Computed properties of La4S4TeSe (C2/m)

This crystal was derived from Lu2S2Te (Immm; itself a constructed crystal) by replacing Lu by La, then replacing 50% of the Te by Se in an ordered pattern.

How was it computed?
r2SCAN: meta-GGA DFT (our DFT code), gave the structure
HSE06: hybrid DFT (VASP), at the r2SCAN geometry
PBEsol: plane-wave DFT (our DFT code), relaxed for itself

Computing times, on virtual CPUs of a shared AMD EPYC server
Method | k-points | One run
r2SCAN (our DFT code) | 4×4×4 | 81 s on 1 CPU
PBEsol (our DFT code) | 4×4×4 | 47 s on 1 CPU
SCAN+rVV10 (VASP) | 4×4×4 | not given
r2SCAN+D4+SOC (our DFT code) | 4×4×4 | 87 s on 2 CPUs
HSE06 (VASP) | 2×2×2 | not given
DD-r2SCANH (our DFT code) | 2×2×2 | 77 s on 1 CPU
One run is the wall time to compute the 10-atom cell from scratch, at fixed geometry with those k-points, plus any analysis of its bands, orbitals and charges, which differs between methods. One run of DD-r2SCANH (our DFT code) leaves out the run for its permittivity.

Spin-orbit coupling is left out of the properties listed below, though the crystal holds Te. The formation energy's elemental references include the S8 molecule.

What does the calculation predict?
Property | r2SCAN | HSE06 | PBEsol
Band gap (eV) | 2.42 | 2.85 | 2.02
Formation energy (eV/atom) | −2.345 | n/a | −2.011
Volume per atom (Å³) | 34.81 | n/a | 33.50
Bulk modulus (GPa) | n/a | n/a | 49
Harmonic-mean electron mass (m_e) | 0.742 | n/a | 0.700

In r2SCAN the gap is indirect; the valence edge is mainly Te p; the conduction edge is mainly La d. PBEsol in the program GPAW has no result, as it didn't converge within the allowed steps.

What is known of its stability?
At 0 K, r2SCAN finds a vibration that is very soft or unstable. Its r2SCAN energy of mixing from La2S2Te and La2S2Se in the Immm structure is +10 meV/atom.

Where are the atoms?
The crystal is monoclinic (C2/m). Its primitive cell in extended XYZ format, in Å:
10
Lattice="0 -4.4338 5.5428 0 -4.4326 -5.5418 7.0841 2.2163 2.7709" pbc="T T T"
S 4.128 -2.217 0
S 4.042 -2.217 5.543
S 2.957 -4.433 -2.771
S 3.042 -4.433 2.772
Se 0 -2.217 0
Te 0 -6.65 0.001
La 2.252 -4.371 0.026
La 2.252 -0.063 -0.026
La 4.832 -2.279 -2.797
La 4.832 -2.154 2.797